Relaxed structures from a DFT study of atomic H adsorbed on Si-terminated PtSi(011) (axes b < a < c)

They can include metastable forms and reference structures, such as a clean host or a free molecule. Learned potentials proposed many of the starting structures, and made any amorphous part.

A slab (HPt48Si48), relaxed in rev-vdW-DF2 with the first 48 atoms held:
97
Lattice="13.2958 0 0 -5.9615 11.8844 0 0 0 22.5" pbc="T T F"
Si 6.135 1.099 6
Si 12.101 1.52 6
Si 1.321 4.07 6
Si 7.286 4.491 6
Si -3.494 7.041 6
Si 2.472 7.462 6
Si 4.988 10.012 6
Si -2.342 10.433 6
Pt 3.877 0.831 6.859
Pt 8.06 2.352 6.859
Pt -0.938 3.802 6.859
Pt 3.245 5.323 6.859
Pt 7.544 6.773 6.859
Pt -1.569 8.294 6.859
Pt 2.729 9.744 6.859
Pt 6.912 11.265 6.859
Pt 10.164 0.376 7.21
Pt 1.167 1.826 7.21
Pt 5.35 3.347 7.21
Pt 9.648 4.797 7.21
Pt 0.535 6.318 7.21
Pt 4.834 7.768 7.21
Pt -4.279 9.289 7.21
Pt 0.019 10.739 7.21
Si 7.906 0.108 8.069
Si 10.422 2.658 8.069
Si 3.091 3.079 8.069
Si 5.607 5.629 8.069
Si -1.723 6.051 8.069
Si 0.793 8.601 8.069
Si 6.758 9.022 8.069
Si -4.021 11.572 8.069
Si 4.608 0.151 9.099
Si 7.124 2.701 9.099
Si -0.206 3.122 9.099
Si 2.31 5.672 9.099
Si 8.275 6.093 9.099
Si -2.505 8.643 9.099
Si 3.461 9.065 9.099
Si 5.977 11.615 9.099
Pt 0.567 0.984 9.958
Pt 4.866 2.433 9.958
Pt 9.049 3.955 9.958
Pt 0.051 5.405 9.958
Pt 4.234 6.926 9.958
Pt 8.533 8.376 9.958
Pt -0.58 9.897 9.958
Pt 3.719 11.347 9.958
Pt 6.941 0.478 10.269
Pt 11.177 1.971 10.265
Pt 2.141 3.442 10.268
Pt 6.362 4.939 10.264
Pt -2.676 6.415 10.265
Pt 1.546 7.91 10.263
Pt 5.807 9.384 10.261
Pt -3.265 10.882 10.264
Si 2.85 1.297 11.12
Si 8.937 1.651 11.111
Si -1.967 4.274 11.123
Si 4.133 4.607 11.118
Si 6.514 7.243 11.119
Si -0.686 7.582 11.121
Si 1.69 10.215 11.096
Si 7.799 10.551 11.122
Si -0.427 1.222 12.284
Si 5.557 1.627 12.285
Si 8.059 4.2 12.287
Si 0.726 4.605 12.29
Si 3.246 7.151 12.279
Si 9.208 7.587 12.29
Si -1.563 10.129 12.296
Si 4.398 10.55 12.295
Pt 10.533 0.978 13.031
Pt 1.559 2.419 13.046
Pt 5.734 3.939 13.04
Pt 0.919 6.912 13.034
Pt -3.894 9.898 13.045
Pt 10.036 5.403 13.052
Pt 5.214 8.367 13.052
Pt 0.415 11.325 13.102
Pt 3.603 0.424 13.197
Pt 7.85 1.915 13.214
Pt -1.233 3.389 13.197
Pt 3.032 4.861 13.2
Pt 7.247 6.367 13.196
Pt -1.784 7.837 13.207
Pt 2.429 9.331 13.165
Pt 6.697 10.814 13.205
Si 9.783 3.141 14.15
Si 2.676 11.642 14.108
Si 1.314 0.169 14.153
Si 3.832 2.712 14.167
Si -0.989 5.682 14.171
Si 4.971 6.1 14.16
Si 7.489 8.657 14.163
Si 0.159 9.07 14.151
H 2.952 11.453 15.564

A slab (HPt48Si48), relaxed in rev-vdW-DF2 with the first 48 atoms held:
97
Lattice="13.2958 0 0 -5.9615 11.8844 0 0 0 22.5" pbc="T T F"
Si 6.135 1.099 6
Si 12.101 1.52 6
Si 1.321 4.07 6
Si 7.286 4.491 6
Si -3.494 7.041 6
Si 2.472 7.462 6
Si 4.988 10.012 6
Si -2.342 10.433 6
Pt 3.877 0.831 6.859
Pt 8.06 2.352 6.859
Pt -0.938 3.802 6.859
Pt 3.245 5.323 6.859
Pt 7.544 6.773 6.859
Pt -1.569 8.294 6.859
Pt 2.729 9.744 6.859
Pt 6.912 11.265 6.859
Pt 10.164 0.376 7.21
Pt 1.167 1.826 7.21
Pt 5.35 3.347 7.21
Pt 9.648 4.797 7.21
Pt 0.535 6.318 7.21
Pt 4.834 7.768 7.21
Pt -4.279 9.289 7.21
Pt 0.019 10.739 7.21
Si 7.906 0.108 8.069
Si 10.422 2.658 8.069
Si 3.091 3.079 8.069
Si 5.607 5.629 8.069
Si -1.723 6.051 8.069
Si 0.793 8.601 8.069
Si 6.758 9.022 8.069
Si -4.021 11.572 8.069
Si 4.608 0.151 9.099
Si 7.124 2.701 9.099
Si -0.206 3.122 9.099
Si 2.31 5.672 9.099
Si 8.275 6.093 9.099
Si -2.505 8.643 9.099
Si 3.461 9.065 9.099
Si 5.977 11.615 9.099
Pt 0.567 0.984 9.958
Pt 4.866 2.433 9.958
Pt 9.049 3.955 9.958
Pt 0.051 5.405 9.958
Pt 4.234 6.926 9.958
Pt 8.533 8.376 9.958
Pt -0.58 9.897 9.958
Pt 3.719 11.347 9.958
Pt 6.95 0.474 10.254
Pt 11.176 1.974 10.269
Pt 2.146 3.436 10.265
Pt 6.36 4.939 10.269
Pt -2.675 6.417 10.265
Pt 1.546 7.918 10.268
Pt 5.803 9.383 10.253
Pt -3.271 10.886 10.27
Si 8.937 1.645 11.116
Si -1.976 4.276 11.122
Si 4.125 4.615 11.114
Si 6.505 7.244 11.127
Si -0.686 7.585 11.119
Si 1.697 10.221 11.123
Si 7.78 10.566 11.117
Si 2.865 1.294 11.166
Si -0.449 1.242 12.274
Si 5.496 1.642 12.293
Si 8.027 4.203 12.291
Si 0.706 4.632 12.283
Si 3.232 7.185 12.287
Si 9.184 7.579 12.291
Si -1.616 10.157 12.278
Si 4.38 10.568 12.292
Pt 10.52 0.998 13.042
Pt 1.534 2.447 13.039
Pt 5.692 3.955 13.049
Pt 10.016 5.401 13.044
Pt 0.902 6.938 13.046
Pt 5.21 8.386 13.036
Pt -3.944 9.896 13
Pt 0.383 11.349 13.006
Pt 7.817 1.912 13.19
Pt -1.242 3.412 13.203
Pt 3.007 4.906 13.186
Pt 7.225 6.367 13.208
Pt -1.811 7.848 13.188
Pt 2.422 9.352 13.207
Pt 6.675 10.842 13.203
Pt 3.562 0.421 13.412
Si 3.793 2.775 14.144
Si 7.474 8.674 14.147
Si 0.128 9.09 14.138
Si 2.657 11.647 14.148
Si 1.219 0.234 14.214
Si 9.764 3.149 14.162
Si -1.006 5.707 14.166
Si 4.951 6.144 14.202
H -2.087 11.685 14.884
